Relaxed point defects in GeSi3 (R-3m)

Each is one defect in a periodic cell, named by the atoms that it adds and removes. Nearby atoms may have rearranged, and its site needn't be the most stable one. Unless it was free, the lattice is the bulk crystal's, which may come from another functional.

One Ge vacancy (Ge13Si42, charge +2), loosely relaxed in r2SCAN+rVV10:
55
Lattice="-9.6964 3.3589 0 -1.9393 10.0768 0 -1.9393 -1.1196 -12.6598" pbc="T T T"
Ge -11.514 9.012 -11.452
Ge -3.889 2.235 -11.442
Ge -7.891 2.252 -11.43
Ge -9.795 5.534 -11.431
Ge -5.725 5.663 -11.426
Ge -7.575 8.943 -11.422
Si -10.263 3.112 -10.667
Si -3.63 0.01 -10.595
Si -5.894 3.367 -10.602
Si -7.778 6.661 -10.615
Si -11.689 6.767 -10.595
Si -3.735 6.846 -10.601
Si -9.581 10.107 -10.577
Si -9.789 3.312 -8.321
Si -5.837 3.348 -8.273
Si -11.644 6.721 -8.254
Si -7.767 6.7 -8.276
Si -3.869 6.744 -8.258
Si -5.786 10.073 -8.251
Si -9.687 10.075 -8.24
Si -7.797 4.451 -7.567
Si -5.801 1.111 -7.51
Si -1.939 1.125 -7.46
Si -3.889 4.474 -7.526
Si -9.687 7.825 -7.492
Si -5.816 7.834 -7.503
Si -11.627 11.192 -7.478
Si -7.779 4.464 -5.186
Si -3.889 4.491 -5.163
Si -7.745 11.187 -5.154
Si -1.952 1.132 -5.114
Si -9.691 7.84 -5.131
Si -5.824 7.83 -5.148
Si -11.63 11.185 -5.133
Si -7.748 2.236 -4.417
Si -3.886 2.253 -4.38
Si -9.687 5.583 -4.389
Si -5.822 5.593 -4.404
Si -1.935 5.591 -4.381
Si -7.738 8.957 -4.373
Si -3.858 8.962 -4.401
Si -5.817 5.602 -2.05
Si -3.882 2.259 -2.034
Si -1.932 5.607 -2.04
Si -9.689 5.673 -2.011
Si -3.93 8.929 -2.028
Si -7.734 8.969 -2.025
Si -9.633 12.293 -2.048
Ge -9.676 3.365 -1.539
Ge -5.804 3.384 -1.206
Ge -1.948 3.379 -1.218
Ge -7.721 6.734 -1.205
Ge -3.858 6.704 -1.211
Ge -9.673 10.064 -1.226
Ge -5.802 10.112 -1.201

One Ge vacancy (Ge13Si42, charge -2), loosely relaxed in r2SCAN+rVV10:
55
Lattice="-9.6964 3.3589 0 -1.9393 10.0768 0 -1.9393 -1.1196 -12.6598" pbc="T T T"
Ge -3.793 1.959 -11.406
Ge -7.949 2.285 -11.416
Ge -9.794 5.649 -11.416
Ge -5.793 5.552 -11.414
Ge -7.491 8.969 -11.386
Ge -11.747 9.174 -11.423
Si -5.829 3.239 -10.66
Si -7.779 6.69 -10.652
Si -11.752 6.842 -10.657
Si -4.979 9.576 -10.743
Si -9.629 10.089 -10.66
Si -10.137 3.373 -10.647
Si -4.098 7.117 -10.647
Si -5.716 10.014 -8.413
Si -5.813 3.331 -8.309
Si -9.716 3.392 -8.315
Si -11.65 6.736 -8.298
Si -7.75 6.719 -8.295
Si -3.905 6.742 -8.305
Si -9.687 10.088 -8.308
Si -5.738 1.073 -7.587
Si -1.939 1.134 -7.489
Si -7.745 4.474 -7.535
Si -3.881 4.494 -7.527
Si -9.69 7.846 -7.52
Si -5.811 7.847 -7.465
Si -11.636 11.218 -7.534
Si -7.766 4.473 -5.18
Si -3.896 4.485 -5.158
Si -9.701 7.832 -5.156
Si -11.642 11.197 -5.174
Si -7.748 11.185 -5.202
Si -1.951 1.13 -5.142
Si -5.829 7.838 -5.119
Si -7.749 2.237 -4.401
Si -3.889 2.244 -4.366
Si -9.688 5.592 -4.375
Si -5.829 5.598 -4.362
Si -1.938 5.598 -4.378
Si -7.76 8.969 -4.361
Si -3.867 8.961 -4.36
Si -3.9 2.236 -2.006
Si -9.706 5.517 -2.03
Si -5.84 5.602 -2.011
Si -1.946 5.587 -2.016
Si -7.769 8.982 -2.007
Si -3.815 8.99 -2.01
Si -9.793 12.373 -2.042
Ge -1.917 3.332 -1.213
Ge -5.86 3.351 -1.219
Ge -7.795 6.725 -1.223
Ge -3.878 6.729 -1.221
Ge -9.71 10.131 -1.226
Ge -5.785 10.062 -1.196
Ge -9.701 3.372 -0.901

One Ge vacancy (Ge13Si42, charge -4), loosely relaxed in r2SCAN+rVV10:
55
Lattice="-9.6964 3.3589 0 -1.9393 10.0768 0 -1.9393 -1.1196 -12.6598" pbc="T T T"
Ge -3.887 2.068 -11.36
Ge -7.885 2.319 -11.361
Ge -9.753 5.472 -11.378
Ge -5.714 5.675 -11.367
Ge -11.736 9.049 -11.374
Ge -7.621 8.997 -11.366
Si -3.3 -0.332 -10.834
Si -10.13 3.126 -10.745
Si -5.801 3.368 -10.668
Si -11.665 6.743 -10.671
Si -7.77 6.691 -10.679
Si -3.871 7.227 -10.748
Si -9.656 10.081 -10.668
Si -5.777 10.053 -8.463
Si -9.713 3.351 -8.382
Si -3.868 6.742 -8.386
Si -5.813 3.354 -8.31
Si -11.64 6.712 -8.309
Si -7.741 6.716 -8.312
Si -9.689 10.086 -8.308
Si -5.755 1.094 -7.559
Si -1.94 1.101 -7.532
Si -7.767 4.466 -7.543
Si -3.867 4.512 -7.541
Si -9.683 7.838 -7.523
Si -5.786 7.859 -7.532
Si -11.632 11.209 -7.522
Si -1.95 1.114 -5.171
Si -7.771 4.467 -5.176
Si -3.887 4.482 -5.174
Si -9.701 7.824 -5.157
Si -5.818 7.842 -5.165
Si -11.635 11.202 -5.163
Si -7.766 11.198 -5.186
Si -3.883 2.238 -4.368
Si -9.699 5.586 -4.355
Si -5.823 5.602 -4.372
Si -1.937 5.601 -4.367
Si -7.753 8.962 -4.371
Si -7.752 2.241 -4.342
Si -3.869 8.961 -4.346
Si -3.896 2.237 -2.01
Si -9.723 5.499 -1.996
Si -5.836 5.597 -2.011
Si -1.95 5.598 -2.009
Si -7.773 8.959 -2.013
Si -3.809 9.004 -1.986
Si -9.813 12.381 -1.981
Ge -5.845 3.348 -1.188
Ge -1.925 3.352 -1.189
Ge -7.795 6.704 -1.201
Ge -3.882 6.742 -1.191
Ge -9.696 10.116 -1.197
Ge -5.802 10.06 -1.191
Ge -9.726 3.379 -0.764

One Ge vacancy (Ge13Si42, charge +1, atomic moments summing to 0.5 μB), loosely relaxed in r2SCAN+rVV10:
55
Lattice="-9.6964 3.3589 0 -1.9393 10.0768 0 -1.9393 -1.1196 -12.6598" pbc="T T T"
Ge -3.891 2.226 -11.457
Ge -7.903 2.256 -11.454
Ge -9.794 5.518 -11.454
Ge -11.519 9.011 -11.471
Ge -5.724 5.661 -11.443
Ge -7.568 8.946 -11.434
Si -10.327 3.095 -10.695
Si -3.591 -0.003 -10.594
Si -5.895 3.364 -10.614
Si -7.779 6.661 -10.629
Si -11.688 6.762 -10.611
Si -3.739 6.857 -10.611
Si -9.581 10.113 -10.598
Si -9.8 3.316 -8.346
Si -5.843 3.351 -8.281
Si -11.647 6.719 -8.267
Si -7.771 6.703 -8.285
Si -3.87 6.743 -8.267
Si -9.695 10.081 -8.257
Si -5.796 10.08 -8.255
Si -7.806 4.453 -7.571
Si -5.809 1.114 -7.509
Si -1.944 1.125 -7.459
Si -3.892 4.475 -7.524
Si -9.693 7.836 -7.504
Si -5.817 7.836 -7.506
Si -11.633 11.2 -7.482
Si -7.789 4.461 -5.189
Si -3.89 4.491 -5.158
Si -7.751 11.196 -5.151
Si -1.945 1.129 -5.118
Si -9.692 7.834 -5.144
Si -5.818 7.836 -5.148
Si -11.633 11.193 -5.138
Si -7.752 2.237 -4.398
Si -3.88 2.251 -4.378
Si -9.689 5.591 -4.377
Si -5.83 5.595 -4.407
Si -1.932 5.597 -4.385
Si -7.74 8.958 -4.379
Si -3.858 8.964 -4.377
Si -3.865 2.255 -2.027
Si -9.678 5.593 -2.023
Si -5.814 5.595 -2.049
Si -1.929 5.606 -2.039
Si -7.723 8.969 -2.028
Si -3.845 8.972 -2.018
Si -9.693 12.327 -2.047
Ge -5.815 3.358 -1.232
Ge -1.912 3.368 -1.236
Ge -7.743 6.72 -1.228
Ge -3.86 6.731 -1.232
Ge -9.664 10.082 -1.249
Ge -5.772 10.095 -1.218
Ge -9.645 3.368 -1.131

One Ge vacancy (Ge13Si42, charge -1, atomic moments summing to 0.5 μB), loosely relaxed in r2SCAN+rVV10:
55
Lattice="-9.6964 3.3589 0 -1.9393 10.0768 0 -1.9393 -1.1196 -12.6598" pbc="T T T"
Ge -3.793 1.976 -11.394
Ge -7.937 2.276 -11.401
Ge -5.811 5.534 -11.393
Ge -9.787 5.659 -11.398
Ge -7.518 8.968 -11.373
Ge -11.75 9.166 -11.408
Si -5.831 3.23 -10.651
Si -10.11 3.383 -10.663
Si -11.746 6.839 -10.654
Si -4.111 7.084 -10.653
Si -5.013 9.58 -10.74
Si -7.778 6.694 -10.645
Si -9.643 10.084 -10.648
Si -5.705 10.003 -8.383
Si -5.814 3.328 -8.306
Si -9.713 3.389 -8.32
Si -11.648 6.727 -8.298
Si -7.756 6.712 -8.292
Si -3.909 6.731 -8.305
Si -9.693 10.09 -8.299
Si -5.743 1.072 -7.593
Si -1.925 1.128 -7.489
Si -7.743 4.47 -7.534
Si -3.88 4.484 -7.532
Si -9.693 7.843 -7.523
Si -5.809 7.83 -7.468
Si -11.645 11.218 -7.538
Si -7.761 4.474 -5.175
Si -3.893 4.483 -5.163
Si -9.702 7.841 -5.159
Si -11.641 11.198 -5.173
Si -7.739 11.181 -5.207
Si -1.947 1.129 -5.133
Si -5.836 7.837 -5.118
Si -7.746 2.237 -4.412
Si -3.885 2.243 -4.368
Si -9.683 5.596 -4.381
Si -5.821 5.596 -4.363
Si -1.941 5.6 -4.378
Si -7.763 8.972 -4.361
Si -3.866 8.961 -4.369
Si -3.883 2.242 -2.01
Si -9.697 5.615 -2.024
Si -5.838 5.597 -2.014
Si -1.955 5.605 -2.019
Si -7.771 8.987 -2.01
Si -3.888 8.962 -2.005
Si -9.722 12.336 -2.043
Ge -5.831 3.354 -1.196
Ge -1.926 3.362 -1.193
Ge -3.886 6.716 -1.195
Ge -7.76 6.751 -1.197
Ge -9.711 10.109 -1.203
Ge -5.811 10.079 -1.174
Ge -9.705 3.387 -1.138

One Ge vacancy (Ge13Si42, charge -3, atomic moments summing to 0.5 μB), relaxed in r2SCAN+rVV10:
55
Lattice="-9.6964 3.3589 0 -1.9393 10.0768 0 -1.9393 -1.1196 -12.6598" pbc="T T T"
Ge -3.823 1.954 -11.363
Ge -7.902 2.287 -11.39
Ge -9.788 5.62 -11.398
Ge -5.81 5.579 -11.4
Ge -11.74 9.12 -11.401
Ge -7.487 9.011 -11.348
Si -4.838 9.501 -10.905
Si -10.057 3.333 -10.662
Si -5.802 3.282 -10.666
Si -7.788 6.721 -10.659
Si -11.743 6.81 -10.661
Si -4.031 7.051 -10.65
Si -9.638 10.07 -10.671
Si -5.717 10.011 -8.526
Si -5.808 3.329 -8.309
Si -9.709 3.383 -8.317
Si -11.645 6.725 -8.302
Si -7.743 6.717 -8.299
Si -3.893 6.725 -8.304
Si -9.678 10.086 -8.314
Si -5.714 1.062 -7.594
Si -1.955 1.114 -7.515
Si -7.743 4.468 -7.531
Si -3.875 4.488 -7.518
Si -9.687 7.843 -7.522
Si -5.803 7.864 -7.497
Si -11.627 11.211 -7.532
Si -1.961 1.126 -5.16
Si -7.771 4.474 -5.172
Si -3.901 4.482 -5.153
Si -9.707 7.833 -5.157
Si -11.643 11.205 -5.17
Si -7.759 11.194 -5.206
Si -5.836 7.848 -5.139
Si -7.755 2.243 -4.37
Si -3.895 2.24 -4.359
Si -9.701 5.593 -4.37
Si -5.834 5.609 -4.362
Si -1.945 5.605 -4.373
Si -7.768 8.976 -4.362
Si -3.875 8.966 -4.356
Si -3.908 2.24 -2.001
Si -9.738 5.545 -2.018
Si -5.855 5.612 -2.007
Si -1.964 5.6 -2.015
Si -7.785 8.99 -2.007
Si -3.852 9.005 -2.001
Si -9.814 12.389 -2.005
Ge -5.862 3.36 -1.203
Ge -1.945 3.361 -1.181
Ge -7.811 6.734 -1.211
Ge -3.892 6.743 -1.211
Ge -9.724 10.135 -1.211
Ge -5.817 10.072 -1.164
Ge -9.75 3.404 -0.884

One Si vacancy (Ge14Si41, charge +2), loosely relaxed in r2SCAN+rVV10:
55
Lattice="-9.6964 3.3589 0 -1.9393 10.0768 0 -1.9393 -1.1196 -12.6598" pbc="T T T"
Ge -7.761 2.225 -11.391
Ge -3.883 2.239 -11.387
Ge -9.702 5.59 -11.385
Ge -5.813 5.645 -11.425
Ge -11.629 8.939 -11.357
Ge -7.743 8.947 -11.355
Ge -3.934 8.923 -11.429
Si -3.872 0.001 -10.561
Si -9.702 3.344 -10.622
Si -5.816 3.369 -10.624
Si -11.63 6.693 -10.554
Si -7.744 6.71 -10.559
Si -3.866 6.713 -10.566
Si -9.696 10.071 -10.572
Si -9.716 3.344 -8.252
Si -5.825 3.383 -8.263
Si -11.633 6.703 -8.199
Si -7.751 6.72 -8.204
Si -3.875 6.712 -8.219
Si -9.69 10.074 -8.227
Si -5.821 10.079 -8.211
Si -5.815 1.135 -7.491
Si -7.757 4.476 -7.485
Si -3.873 4.476 -7.47
Si -9.684 7.838 -7.466
Si -11.632 11.197 -7.479
Si -1.928 1.089 -7.445
Si -5.782 7.848 -7.449
Si -1.945 1.13 -5.057
Si -7.773 4.469 -5.119
Si -3.88 4.484 -5.121
Si -9.687 7.844 -5.12
Si -5.827 7.826 -5.064
Si -11.619 11.185 -5.101
Si -7.76 11.206 -5.136
Si -7.745 2.237 -4.35
Si -3.89 2.25 -4.361
Si -5.815 5.582 -4.35
Si -1.921 5.588 -4.363
Si -3.845 8.944 -4.352
Si -7.751 8.974 -4.352
Si -9.687 5.611 -4.348
Si -3.87 2.237 -2.028
Si -9.776 5.573 -2.017
Si -5.748 5.642 -2.011
Si -1.856 5.653 -2.03
Si -7.67 8.914 -2.014
Si -9.753 12.313 -2.013
Ge -5.853 3.356 -1.153
Ge -1.983 3.413 -1.164
Ge -7.773 6.652 -1.169
Ge -3.787 6.908 -1.247
Ge -2.212 9.936 -1.245
Ge -9.622 10.101 -1.134
Ge -5.766 10.101 -1.145

One Si vacancy (Ge14Si41, charge -2), loosely relaxed in r2SCAN+rVV10:
55
Lattice="-9.6964 3.3589 0 -1.9393 10.0768 0 -1.9393 -1.1196 -12.6598" pbc="T T T"
Ge -5.854 5.663 -11.541
Ge -3.916 8.988 -11.512
Ge -7.775 2.247 -11.398
Ge -3.901 2.258 -11.407
Ge -9.694 5.618 -11.398
Ge -11.665 8.979 -11.395
Ge -7.765 8.964 -11.385
Si -3.873 0.013 -10.567
Si -9.726 3.368 -10.611
Si -5.826 3.418 -10.63
Si -11.637 6.73 -10.587
Si -3.917 6.759 -10.62
Si -9.7 10.082 -10.579
Si -7.742 6.73 -10.549
Si -9.706 3.352 -8.26
Si -5.823 3.372 -8.261
Si -3.885 6.713 -8.259
Si -11.629 6.701 -8.226
Si -7.747 6.712 -8.209
Si -9.694 10.076 -8.237
Si -5.807 10.076 -8.22
Si -5.805 1.13 -7.462
Si -7.757 4.47 -7.458
Si -3.867 4.472 -7.459
Si -9.681 7.838 -7.451
Si -11.63 11.193 -7.477
Si -1.919 1.102 -7.414
Si -5.794 7.835 -7.421
Si -3.868 4.444 -5.091
Si -7.763 4.453 -5.105
Si -9.676 7.826 -5.093
Si -5.731 7.834 -5.06
Si -11.662 11.195 -5.128
Si -7.749 11.177 -5.093
Si -1.917 0.996 -5.038
Si -7.759 2.214 -4.33
Si -3.837 2.185 -4.316
Si -9.697 5.585 -4.325
Si -5.815 5.57 -4.335
Si -1.919 5.601 -4.346
Si -7.705 8.93 -4.316
Si -3.792 8.859 -4.043
Si -3.813 2.073 -1.96
Si -9.714 5.605 -1.973
Si -5.76 5.572 -1.984
Si -2.021 5.759 -2.001
Si -7.623 8.966 -1.955
Si -9.83 12.38 -1.977
Ge -4.026 7.177 -1.428
Ge -2.354 10.013 -1.354
Ge -5.815 3.277 -1.196
Ge -1.981 3.451 -1.216
Ge -7.744 6.692 -1.2
Ge -5.422 9.811 -1.153
Ge -9.664 10.112 -1.202

One Si vacancy (Ge14Si41, charge -4), loosely relaxed in r2SCAN+rVV10:
55
Lattice="-9.6964 3.3589 0 -1.9393 10.0768 0 -1.9393 -1.1196 -12.6598" pbc="T T T"
Ge -7.755 8.952 -11.556
Ge -5.818 5.606 -11.512
Ge -3.887 8.964 -11.501
Ge -7.761 2.235 -11.4
Ge -3.891 2.226 -11.411
Ge -9.681 5.605 -11.411
Ge -11.647 8.976 -11.416
Si -3.883 -0.028 -10.598
Si -9.709 3.353 -10.592
Si -5.81 3.39 -10.596
Si -11.63 6.725 -10.6
Si -7.721 6.744 -10.602
Si -3.894 6.74 -10.599
Si -9.655 10.056 -10.597
Si -9.708 3.354 -8.238
Si -5.823 3.357 -8.242
Si -11.639 6.709 -8.244
Si -7.754 6.725 -8.246
Si -3.88 6.732 -8.244
Si -9.716 10.084 -8.244
Si -5.822 10.074 -8.243
Si -7.757 4.485 -7.45
Si -3.872 4.487 -7.456
Si -9.691 7.841 -7.454
Si -5.819 1.117 -7.444
Si -1.938 1.119 -7.423
Si -5.81 7.843 -7.418
Si -11.636 11.203 -7.403
Si -1.955 1.035 -5.054
Si -7.771 4.469 -5.087
Si -3.888 4.478 -5.095
Si -9.711 7.832 -5.094
Si -5.759 7.866 -5.054
Si -7.769 11.187 -5.083
Si -11.748 11.248 -5.037
Si -7.78 2.223 -4.306
Si -3.869 2.24 -4.311
Si -9.718 5.587 -4.31
Si -5.824 5.606 -4.31
Si -1.941 5.621 -4.314
Si -7.751 8.936 -4.313
Si -3.911 8.967 -3.926
Si -3.876 2.13 -1.951
Si -2.017 5.639 -1.954
Si -7.66 9.006 -1.955
Si -9.686 5.506 -1.949
Si -5.729 5.635 -1.95
Si -9.777 12.369 -1.943
Ge -3.872 7.129 -1.379
Ge -5.359 9.832 -1.434
Ge -2.283 9.893 -1.355
Ge -5.8 3.356 -1.216
Ge -1.925 3.364 -1.228
Ge -7.733 6.718 -1.231
Ge -9.673 10.069 -1.235

One Si vacancy (Ge14Si41, charge +1, atomic moments summing to 0.5 μB), loosely relaxed in r2SCAN+rVV10:
55
Lattice="-9.6964 3.3589 0 -1.9393 10.0768 0 -1.9393 -1.1196 -12.6598" pbc="T T T"
Ge -3.971 8.904 -11.544
Ge -7.783 2.215 -11.399
Ge -3.906 2.231 -11.399
Ge -9.715 5.585 -11.386
Ge -5.849 5.609 -11.392
Ge -11.663 8.945 -11.374
Ge -7.766 8.93 -11.365
Si -9.748 3.325 -10.654
Si -3.878 -0.017 -10.592
Si -5.838 3.348 -10.598
Si -11.65 6.698 -10.569
Si -3.903 6.721 -10.584
Si -9.715 10.062 -10.578
Si -7.76 6.708 -10.523
Si -9.713 3.349 -8.277
Si -5.817 3.372 -8.242
Si -11.627 6.717 -8.216
Si -7.737 6.73 -8.17
Si -3.87 6.729 -8.222
Si -9.689 10.085 -8.23
Si -5.8 10.073 -8.23
Si -5.793 1.124 -7.486
Si -1.917 1.107 -7.459
Si -7.753 4.477 -7.478
Si -3.865 4.485 -7.465
Si -9.682 7.855 -7.459
Si -11.626 11.213 -7.466
Si -5.759 7.864 -7.393
Si -1.893 1.148 -5.082
Si -7.742 4.489 -5.119
Si -3.854 4.496 -5.107
Si -9.667 7.88 -5.116
Si -11.604 11.225 -5.091
Si -7.713 11.208 -5.13
Si -5.736 7.878 -4.987
Si -7.701 2.243 -4.366
Si -3.84 2.249 -4.357
Si -9.657 5.653 -4.361
Si -5.785 5.605 -4.334
Si -1.909 5.627 -4.342
Si -7.716 8.98 -4.337
Si -3.737 9.037 -4.172
Si -3.849 2.151 -2.018
Si -9.766 5.589 -2.031
Si -5.779 5.576 -1.993
Si -1.973 5.684 -2.002
Si -7.729 8.9 -1.998
Si -9.736 12.299 -2.035
Ge -2.217 9.945 -1.444
Ge -5.831 3.291 -1.169
Ge -1.995 3.407 -1.187
Ge -7.779 6.638 -1.176
Ge -3.939 6.925 -1.198
Ge -5.754 9.963 -1.157
Ge -9.692 10.086 -1.156

One Si vacancy (Ge14Si41, charge -1, atomic moments summing to 0.5 μB), loosely relaxed in r2SCAN+rVV10:
55
Lattice="-9.6964 3.3589 0 -1.9393 10.0768 0 -1.9393 -1.1196 -12.6598" pbc="T T T"
Ge -3.932 8.943 -11.555
Ge -7.767 2.22 -11.397
Ge -3.899 2.236 -11.407
Ge -9.7 5.594 -11.39
Ge -5.853 5.622 -11.44
Ge -7.755 8.92 -11.395
Ge -11.663 8.962 -11.388
Si -3.868 -0.016 -10.595
Si -9.733 3.334 -10.641
Si -5.824 3.372 -10.605
Si -11.641 6.714 -10.586
Si -3.906 6.746 -10.601
Si -9.692 10.056 -10.592
Si -7.753 6.708 -10.514
Si -9.705 3.351 -8.279
Si -5.816 3.37 -8.247
Si -11.629 6.713 -8.231
Si -7.742 6.724 -8.172
Si -3.877 6.727 -8.24
Si -9.689 10.077 -8.242
Si -5.804 10.073 -8.236
Si -5.798 1.125 -7.473
Si -1.917 1.11 -7.456
Si -7.754 4.472 -7.465
Si -3.864 4.482 -7.46
Si -11.622 11.205 -7.473
Si -9.687 7.849 -7.449
Si -5.775 7.854 -7.397
Si -1.907 1.094 -5.09
Si -7.748 4.485 -5.11
Si -3.862 4.477 -5.094
Si -9.685 7.864 -5.097
Si -11.629 11.231 -5.112
Si -7.732 11.193 -5.109
Si -5.727 7.871 -5.014
Si -7.723 2.243 -4.338
Si -3.839 2.22 -4.33
Si -9.679 5.628 -4.343
Si -5.796 5.598 -4.319
Si -1.927 5.637 -4.333
Si -7.717 8.955 -4.322
Si -3.763 8.993 -4.125
Si -3.799 2.052 -1.981
Si -9.734 5.59 -1.999
Si -5.762 5.561 -1.966
Si -2.046 5.767 -1.986
Si -7.704 8.922 -1.97
Si -9.774 12.375 -1.993
Ge -2.316 9.962 -1.445
Ge -4.053 7.125 -1.257
Ge -5.786 3.258 -1.183
Ge -1.992 3.441 -1.209
Ge -7.767 6.652 -1.189
Ge -5.556 9.763 -1.187
Ge -9.699 10.116 -1.184

One Si vacancy (Ge14Si41, charge -3, atomic moments summing to 0.5 μB), loosely relaxed in r2SCAN+rVV10:
55
Lattice="-9.6964 3.3589 0 -1.9393 10.0768 0 -1.9393 -1.1196 -12.6598" pbc="T T T"
Ge -5.829 5.622 -11.487
Ge -7.754 8.951 -11.494
Ge -3.893 8.977 -11.495
Ge -7.762 2.235 -11.397
Ge -3.893 2.238 -11.408
Ge -9.686 5.606 -11.404
Ge -11.653 8.977 -11.405
Si -3.879 -0.013 -10.585
Si -9.71 3.357 -10.597
Si -5.813 3.391 -10.6
Si -11.632 6.727 -10.598
Si -7.734 6.738 -10.575
Si -3.897 6.751 -10.6
Si -9.669 10.062 -10.594
Si -9.706 3.356 -8.246
Si -5.824 3.364 -8.243
Si -11.638 6.711 -8.242
Si -7.759 6.722 -8.229
Si -3.882 6.728 -8.245
Si -9.705 10.082 -8.243
Si -5.821 10.078 -8.235
Si -7.758 4.482 -7.452
Si -3.871 4.484 -7.458
Si -9.693 7.843 -7.452
Si -5.815 1.124 -7.448
Si -1.933 1.118 -7.435
Si -5.811 7.84 -7.429
Si -11.632 11.202 -7.436
Si -1.942 1.031 -5.071
Si -7.771 4.469 -5.094
Si -3.883 4.47 -5.094
Si -9.706 7.835 -5.094
Si -5.753 7.858 -5.07
Si -11.722 11.238 -5.077
Si -7.766 11.186 -5.084
Si -7.778 2.226 -4.318
Si -3.856 2.22 -4.324
Si -9.715 5.591 -4.32
Si -5.821 5.598 -4.323
Si -1.939 5.625 -4.33
Si -7.737 8.933 -4.321
Si -3.878 8.944 -4.001
Si -3.825 2.094 -1.967
Si -9.701 5.552 -1.962
Si -5.738 5.589 -1.965
Si -2.007 5.706 -1.976
Si -7.634 8.97 -1.964
Si -9.802 12.377 -1.96
Ge -3.949 7.12 -1.339
Ge -5.356 9.786 -1.332
Ge -2.322 9.951 -1.337
Ge -5.797 3.296 -1.204
Ge -1.949 3.413 -1.221
Ge -7.735 6.691 -1.216
Ge -9.655 10.094 -1.216

One interstitial Ge atom (Ge15Si42, charge +2), relaxed in r2SCAN+rVV10:
57
Lattice="-9.6964 3.3589 0 -1.9393 10.0768 0 -1.9393 -1.1196 -12.6598" pbc="T T T"
Ge -7.761 2.228 -11.484
Ge -3.885 2.364 -11.522
Ge -9.81 5.522 -11.502
Ge -5.856 5.533 -11.513
Ge -11.566 8.922 -11.512
Ge -7.805 8.995 -11.524
Ge -3.832 8.987 -11.502
Si -3.858 0.141 -10.692
Si -7.873 6.658 -10.684
Si -3.788 6.651 -10.673
Si -9.664 3.342 -10.619
Si -5.848 3.34 -10.621
Si -11.643 6.734 -10.623
Si -9.692 10.1 -10.625
Ge -5.845 7.853 -9.897
Si -9.699 3.357 -8.284
Si -5.824 3.357 -8.285
Si -11.648 6.726 -8.286
Si -7.812 6.693 -8.255
Si -3.84 6.693 -8.261
Si -9.704 10.074 -8.292
Si -5.826 10.129 -8.264
Si -5.84 1.132 -7.51
Si -1.915 1.136 -7.517
Si -7.753 4.457 -7.507
Si -3.882 4.464 -7.507
Si -9.717 7.854 -7.507
Si -11.618 11.208 -7.51
Si -5.813 7.84 -7.387
Si -1.95 1.117 -5.168
Si -7.766 4.472 -5.161
Si -3.883 4.473 -5.161
Si -9.706 7.83 -5.161
Si -11.635 11.188 -5.164
Si -7.759 11.193 -5.16
Si -5.818 7.829 -5.051
Si -7.752 2.235 -4.407
Si -3.875 2.237 -4.407
Si -9.697 5.592 -4.418
Si -5.816 5.572 -4.388
Si -1.936 5.598 -4.413
Si -7.772 8.963 -4.394
Si -3.852 8.965 -4.399
Si -3.874 2.24 -2.066
Si -9.697 5.591 -2.079
Si -5.823 5.575 -2.052
Si -1.935 5.593 -2.074
Si -7.759 8.946 -2.053
Si -3.866 8.95 -2.062
Si -9.682 12.308 -2.065
Ge -5.8 3.345 -1.255
Ge -9.677 3.356 -1.284
Ge -1.92 3.361 -1.292
Ge -7.75 6.704 -1.278
Ge -3.87 6.71 -1.294
Ge -9.687 10.073 -1.284
Ge -5.797 10.072 -1.3

One interstitial Ge atom (Ge15Si42, charge -2), loosely relaxed in r2SCAN+rVV10:
57
Lattice="-9.6964 3.3589 0 -1.9393 10.0768 0 -1.9393 -1.1196 -12.6598" pbc="T T T"
Ge -7.777 2.225 -11.459
Ge -3.883 2.226 -11.478
Ge -9.781 5.553 -11.527
Ge -5.879 5.571 -11.454
Ge -7.79 8.932 -11.465
Ge -11.654 8.958 -11.494
Ge -3.885 8.93 -11.438
Si -5.822 3.336 -10.66
Si -11.654 6.737 -10.663
Si -7.866 6.658 -10.69
Si -9.705 10.067 -10.657
Si -3.884 -0.027 -10.639
Si -9.706 3.348 -10.645
Si -3.897 6.677 -10.643
Ge -6.079 7.72 -8.892
Si -9.737 3.319 -8.293
Si -5.834 3.351 -8.312
Si -8.009 6.571 -8.329
Si -3.834 6.704 -8.305
Si -11.66 6.804 -8.303
Si -9.626 10.104 -8.304
Si -5.77 10.153 -8.292
Si -5.778 1.127 -7.532
Si -1.905 1.21 -7.54
Si -7.804 4.397 -7.537
Si -3.935 4.496 -7.537
Si -9.747 7.893 -7.527
Si -11.59 11.164 -7.549
Si -4.714 8.474 -6.894
Si -1.952 1.1 -5.186
Si -7.793 4.44 -5.185
Si -3.904 4.469 -5.189
Si -9.734 7.831 -5.18
Si -11.653 11.184 -5.186
Si -7.758 11.196 -5.185
Si -5.843 7.84 -5.029
Si -7.763 2.216 -4.418
Si -3.881 2.242 -4.427
Si -9.718 5.589 -4.442
Si -5.854 5.565 -4.431
Si -1.97 5.599 -4.421
Si -7.797 8.964 -4.432
Si -3.868 8.959 -4.347
Si -3.881 2.237 -2.078
Si -9.715 5.578 -2.101
Si -5.84 5.576 -2.085
Si -1.957 5.594 -2.081
Si -7.77 8.955 -2.096
Si -9.703 12.3 -2.073
Si -3.853 8.961 -2.014
Ge -5.815 3.345 -1.252
Ge -1.931 3.363 -1.273
Ge -7.778 6.708 -1.309
Ge -3.891 6.702 -1.252
Ge -9.689 10.062 -1.275
Ge -5.819 10.074 -1.262
Ge -9.669 3.36 -1.219
